Relaxed surfaces of AgTh5In2 (I4/mcm)

Miller indices refer to the conventional cell with roughly a = 12.6 Å, c = 6.0 Å. A slab's termination, or an adsorbate's site, needn't be the most stable one. Unless it was free, the lattice is the bulk crystal's, which may come from another functional.

A (101) slab (4 Ag, 8 In and 20 Th atoms), relaxed in r2SCAN:
32
Lattice="9.3385 0 0 0.9885 9.286 0 0 0 25.7301" pbc="T T F"
Th 1.744 5.008 8.331
In 7.119 0.54 8.453
Th 7.904 6.578 8.547
Ag 2.321 2.059 8.936
Th 5.413 3.218 8.972
Th 1.791 8.445 9.019
In 4.431 6.496 9.093
Th 8.667 3.157 9.843
Th 4.406 0.146 10.443
In 9.834 6.061 11.11
Th 3.105 3.993 11.435
Th 6.605 5.95 11.363
Ag 1.451 1.272 11.544
Th 8.854 9.2 11.623
In 6.111 2.687 12.106
Th 3.211 7.547 12.293
Th 9.093 3.517 13.437
In 6.193 8.377 13.624
Th 3.45 1.864 14.107
Ag 0.526 0.506 14.186
Th 9.199 7.071 14.296
Th 5.699 5.113 14.367
In 2.47 5.003 14.62
Th 6.91 1.632 15.287
Th 3.637 7.907 15.887
In 7.873 4.567 16.637
Th 1.175 2.618 16.711
Th 6.891 7.846 16.758
Ag 9.983 9.005 16.794
Th 4.4 4.486 17.183
In 4.197 1.238 17.277
Th 1.221 6.055 17.399

A (001) slab (8 Ag, 16 In and 40 Th atoms), relaxed in r2SCAN:
64
Lattice="12.4881 0 0 0 12.4881 0 0 0 27.7731" pbc="T T F"
Th 0 6.244 7.829
Ag 0 0 8.108
In 10.421 4.198 9.335
In 2.067 8.29 9.335
In 4.119 2.09 9.395
In 8.369 10.398 9.395
Th 0.956 2.838 9.518
Th 11.532 9.65 9.518
Th 9.87 1.006 9.644
Th 3.377 5.24 9.61
Th 9.111 7.248 9.61
Th 2.618 11.482 9.644
Th 7.249 3.531 9.692
Th 5.239 8.957 9.692
Th 6.244 0 10.534
Th 0 6.244 10.846
Ag 6.244 6.244 10.789
Ag 0 0 11.033
Th 5.287 3.498 12.333
Th 7.201 8.99 12.333
Th 2.742 0.974 12.407
In 8.31 2.041 12.368
In 2.022 4.193 12.448
Th 9.001 5.298 12.391
Th 3.487 7.19 12.391
In 10.466 8.295 12.448
In 4.178 10.448 12.368
Th 9.746 11.514 12.407
Th 11.523 2.737 12.476
Th 0.965 9.751 12.476
Th 6.244 0 13.689
Ag 6.244 6.244 13.811
Ag 0 0 13.962
Th 0 6.244 14.084
In 4.222 2.051 15.325
Th 7.209 3.507 15.297
Th 5.279 8.981 15.297
In 8.266 10.437 15.325
Th 9.731 0.946 15.382
Th 0.957 2.746 15.44
In 10.422 4.203 15.405
Th 3.502 5.27 15.366
Th 8.986 7.218 15.366
In 2.066 8.285 15.405
Th 11.531 9.742 15.44
Th 2.757 11.542 15.382
Ag 6.244 6.244 16.74
Th 6.244 0 16.927
Ag 0 0 16.984
Th 0 6.244 17.239
Th 11.484 2.713 18.081
Th 8.862 5.238 18.129
Th 3.626 7.25 18.129
Th 1.005 9.775 18.081
Th 2.867 1.004 18.163
Th 9.621 11.484 18.163
Th 5.288 3.406 18.256
Th 7.2 9.082 18.256
In 8.311 2.046 18.438
In 2.125 4.154 18.378
In 10.363 8.334 18.378
In 4.177 10.442 18.438
Ag 6.244 6.244 19.665
Th 6.244 0 19.944

A (411) slab (8 Ag, 16 In and 40 Th atoms), relaxed in r2SCAN:
64
Lattice="12.6908 0 0 1.78 13.7735 0 0 0 25.379" pbc="T T F"
Th 8.78 0.513 8.123
Ag 9.248 7.937 8.219
In 13.28 10.981 8.213
Th 3.992 10.023 8.343
In 3.218 2.026 8.558
In 11.603 2.01 8.616
Th 6.423 6.613 8.627
Th 9.677 4.837 8.729
Th 6.957 13.001 8.664
Th 0.821 4.618 8.785
Th 3.031 13.179 8.849
Th 6.631 2.907 8.928
Th 10.008 11.005 8.927
In 2.927 7.127 9.063
Ag 7.094 9.755 9.245
Th 12.331 7.922 9.379
Th 4.253 4.359 10.544
Th 12.607 13.199 10.602
Ag 5.003 11.403 10.783
In 7.34 0.156 10.876
Th 1.974 9.987 11.082
Th 0.894 2.365 11.274
Th 9.561 2.523 11.345
In 7.38 5.172 11.288
Th 9.102 7.983 11.29
Th 5.222 8.121 11.336
In 11.486 5.315 11.397
Th 4.024 0.601 11.499
In 11.24 10.44 11.855
Th 1.947 5.955 12.032
Ag 2.851 12.959 12.013
Th 7.831 11.168 12.207
Th 6.64 2.605 13.172
Th 12.523 7.818 13.347
Ag 11.62 0.814 13.366
In 3.231 3.333 13.524
Th 10.447 13.173 13.88
Th 9.249 5.652 14.043
In 2.985 8.459 13.982
Th 4.91 11.251 14.034
Th 5.369 5.791 14.089
In 7.09 8.601 14.091
Th 13.577 11.408 14.105
Th 12.497 3.786 14.297
In 7.131 13.617 14.503
Ag 9.468 2.37 14.596
Th 1.864 0.574 14.777
Th 10.217 9.415 14.835
Th 2.14 5.852 16
Ag 7.376 4.018 16.134
In 11.544 6.646 16.316
Th 11.44 0.594 16.53
Th 4.463 2.769 16.452
Th 7.84 10.867 16.451
Th 4.793 8.936 16.65
Th 13.65 9.156 16.594
Th 7.514 0.772 16.715
Th 8.048 7.16 16.752
In 11.253 11.747 16.821
In 2.868 11.763 16.763
Th 10.479 3.751 17.036
In 1.191 2.792 17.166
Ag 5.223 5.837 17.16
Th 5.69 13.261 17.256

A (112) slab (8 Ag, 16 In and 40 Th atoms), relaxed in r2SCAN:
64
Lattice="9.3385 0 0 0 17.6608 0 0 0 28.298" pbc="T T F"
Th 5.325 0.866 8.446
Ag 2.252 0.044 8.737
In 6.913 15.841 8.766
Th 8.515 0.998 9.278
In 0.309 4.196 9.511
Th 6.369 4.048 9.561
Th 6.894 12.778 9.672
Th 0.658 14.885 9.668
Th 0.816 11.436 9.911
In 3.428 13.199 10.2
Th 3.032 2.582 10.519
Th 2.819 5.996 10.505
Th 4.246 16.375 10.824
In 5.979 7.246 10.993
Th 4.388 10.055 10.978
Ag 1.428 8.782 11.259
In 6.017 1.469 11.54
Ag 1.365 17.62 11.473
Th 7.66 10.06 11.823
Th 7.778 16.352 11.98
Th 9.011 6.249 12.082
In 8.805 13.194 12.279
Th 9.046 2.579 12.365
Th 5.623 4.503 12.594
Th 5.572 13.273 12.569
Th 2.126 14.983 13.1
Th 2.137 11.428 13.188
In 2.335 4.383 13.331
Th 3.424 7.547 13.502
Th 3.395 1.237 13.863
Ag 0.499 8.807 14.04
In 5.193 10.376 14.139
In 5.134 16.115 14.159
Ag 0.49 0.023 14.258
Th 6.932 7.593 14.435
Th 6.903 1.283 14.796
In 7.992 4.447 14.967
Th 8.19 15.063 15.11
Th 8.201 11.508 15.198
Th 4.704 4.327 15.704
Th 4.755 13.218 15.729
Th 1.281 6.251 15.933
In 1.522 13.297 16.019
Th 1.316 2.582 16.216
Th 2.549 10.139 16.318
Th 2.667 16.431 16.475
In 4.31 7.361 16.758
Ag 8.962 8.871 16.825
Ag 8.899 0.048 17.039
In 4.348 1.584 17.305
Th 5.939 16.436 17.32
Th 6.081 10.116 17.474
Th 7.508 2.834 17.793
Th 7.295 6.248 17.779
In 6.899 13.292 18.098
Th 0.173 15.055 18.387
Th 0.33 11.606 18.63
Th 3.433 13.714 18.626
Th 3.958 4.782 18.737
In 0.679 4.635 18.787
Th 1.812 7.832 19.02
In 3.414 10.65 19.532
Ag 8.075 8.786 19.561
Th 5.002 7.964 19.852

A (301) slab (6 Ag, 12 In and 30 Th atoms), relaxed in r2SCAN:
48
Lattice="12.4881 0 0 6.244 11.0484 0 0 0 25.9383" pbc="T T F"
In 4.423 6.551 8.037
Th 18.175 10.237 8.731
Th 13.78 5.793 8.764
Th 14.973 9.103 8.786
Ag 6.35 0.011 8.854
Th 9.188 1.595 8.931
Th 7.39 5.243 9.197
In 10.589 4.779 9.391
In 8.293 8.536 9.595
Th 12.777 2.122 10.055
Th 11.568 8.053 10.063
Th 3.557 0.386 10.328
Ag 6.242 2.412 10.3
Th 3.584 4.198 10.46
Th 5.286 7.646 10.908
In 16.598 10.941 11.342
In 14.526 7.382 11.503
Th 9.062 3.024 11.813
Th 13.314 10.625 11.897
Th 12.635 4.742 12.001
Ag 6.265 4.808 12.053
Th 9.026 6.662 12.128
Th 7.08 10.174 12.444
In 2.149 2.29 12.84
In 10.339 9.78 13.098
Th 5.408 1.897 13.494
Th 3.462 5.409 13.81
Ag 6.223 7.262 13.886
Th 12.341 7.329 13.937
Th 11.662 1.446 14.041
Th 15.914 9.047 14.126
In 10.451 4.689 14.435
In 8.378 1.13 14.596
Th 7.202 4.424 15.031
Th 8.904 7.873 15.479
Th 2.687 0.636 15.61
Ag 6.246 9.659 15.639
Th 13.408 4.018 15.875
Th 12.199 9.949 15.884
In 4.195 3.535 16.343
In 14.387 7.292 16.547
Th 5.098 6.827 16.741
Th 15.788 10.476 17.007
Ag 12.382 1.012 17.084
Th 6.802 1.833 17.207
Th 10.003 2.967 17.152
Th 11.196 6.278 17.174
In 8.065 5.52 17.901

A (321) slab (8 Ag, 16 In and 40 Th atoms), relaxed in r2SCAN:
64
Lattice="9.3385 0 0 4.396 16.8619 0 0 0 26.6303" pbc="T T F"
In 3.993 5.553 8.103
Th 9.986 16.55 8.119
Ag 7.714 8.489 8.236
In 2.365 0.487 8.266
Th 1.291 3.786 8.537
Th 9.64 11.072 8.612
Th 7.343 13.965 8.73
Th 10.599 7.208 9.012
In 7.898 1.972 9.103
Th 3.876 12.137 9.1
Th 7.157 5.467 9.272
Th 4.72 2.401 9.364
Ag 6.735 10.905 9.535
Th 4.271 15.597 9.536
Th 4.853 8.304 9.574
In 10.574 13.986 9.74
In 11.548 10.087 10.929
Th 7.891 15.878 11.089
Th 1.131 1.753 11.306
Th 3.603 4.628 11.296
Th 8.575 8.591 11.254
Ag 5.835 13.257 11.31
In 9.676 5.205 11.388
Th 11.267 16.85 11.641
Th 8.784 12.076 11.887
Th 7.062 3.413 12.231
In 5.947 6.782 12.236
Th 5.208 10.235 12.323
Th 2.654 7.282 12.418
Th 12.253 13.129 12.471
Ag 4.943 15.689 12.645
In 4.186 1.838 12.746
In 9.549 15.024 13.884
Ag 8.791 1.172 13.985
Th 1.481 3.733 14.159
Th 11.08 9.58 14.213
Th 8.526 6.627 14.307
In 7.788 10.08 14.394
Th 6.673 13.449 14.4
Th 4.95 4.786 14.743
Th 2.467 0.012 14.989
In 4.058 11.657 15.243
Ag 7.899 3.605 15.321
Th 10.131 12.234 15.335
Th 12.603 15.109 15.324
Th 5.159 8.271 15.376
Th 5.844 0.983 15.541
In 2.187 6.775 15.701
In 3.16 2.876 16.891
Th 9.463 1.265 17.095
Ag 6.999 5.957 17.096
Th 8.882 8.558 17.056
Th 9.014 14.461 17.267
Th 6.577 11.395 17.358
Th 9.859 4.725 17.53
In 5.837 14.89 17.527
Th 3.135 9.654 17.618
Th 6.391 2.897 17.9
Th 4.095 5.79 18.018
Th 12.444 13.076 18.093
Ag 6.021 8.373 18.394
In 11.369 16.375 18.364
Th 3.748 0.312 18.511
In 9.741 11.309 18.527

A (111) slab (10 Ag, 20 In and 50 Th atoms), relaxed in r2SCAN with the first 24 atoms held:
80
Lattice="13.888 0 0 -2.6587 13.6311 0 0 0 28.1346" pbc="T T F"
In 6.148 12.096 11.974
Th -0.489 3.762 12.096
Th 1.829 6.575 12.096
In 7.478 3.357 12.816
In 1.093 12.465 12.816
Th 6.741 9.246 13.536
Th 9.059 12.06 13.536
In 2.422 3.725 13.658
Th 10.389 4.529 13.849
Th 0.5 9.383 13.849
Th 4.95 1.643 14.067
Ag 11.894 1.643 14.067
Ag 3.621 8.458 14.067
Th 10.565 8.458 14.067
Th 1.127 0.718 14.285
Th 5.126 5.572 14.285
In -0.796 6.376 14.477
Th 8.773 0.855 14.599
Th 3.796 11.672 14.599
In 8.037 6.744 15.319
In -2.125 11.267 15.319
Th -0.203 3.526 16.039
Th 2.115 6.339 16.039
In 6.708 11.636 16.161
In 10.081 1.743 8.227
In 4.437 1.986 8.809
Th 9.433 7.346 8.811
Th -0.559 6.221 8.928
Th 11.428 9.752 8.855
Th 5.272 13.014 9.042
Th 13.142 2.21 9.08
Th 3.185 7.405 9.147
Ag 6.284 6.41 9.167
Ag -2.06 12.998 9.198
Th 7.502 3.435 9.357
In 1.898 4.261 9.473
Th 0.945 12.252 9.478
Th 8.657 12.324 9.624
Th 6.476 9.596 9.706
In 10.69 4.454 10.131
In 0.495 9.075 10.266
Th 2.319 1.399 11.246
Th 4.746 4.27 11.193
Th 6.099 0.637 11.292
In 9.298 9.492 11.27
Th 3.404 10.352 11.34
Th 11.869 7.247 11.433
Th 9.981 1.492 11.507
Ag 13.092 0.502 11.621
Ag 4.964 7.466 11.639
Th 8.107 6.382 11.767
Th -1.814 11.277 11.811
Th 0.781 12.455 16.324
Th 7.408 3.719 16.368
Ag 10.55 2.635 16.496
Ag 2.422 9.599 16.514
Th 5.533 8.609 16.627
Th 3.646 2.854 16.701
Th 9.415 9.464 16.842
Th 9.452 13.38 16.795
In 6.216 0.609 16.864
Th 10.769 5.831 16.942
Th -0.692 8.702 16.889
In 1.131 1.026 17.868
In 4.825 5.647 18.003
Th 9.038 0.505 18.428
Th 4.199 11.408 18.51
In -0.272 5.84 18.661
Th -1.977 11.48 18.656
Th 8.013 6.666 18.778
Ag 1.027 10.734 18.936
Th 12.329 2.696 18.987
Ag 9.23 3.691 18.968
Th 2.373 7.891 19.055
Th 7.584 10.718 19.093
Th 2.186 3.88 19.207
Th 4.087 0.349 19.279
Th 6.081 2.755 19.323
In 11.077 8.115 19.326
In 5.433 8.358 19.908
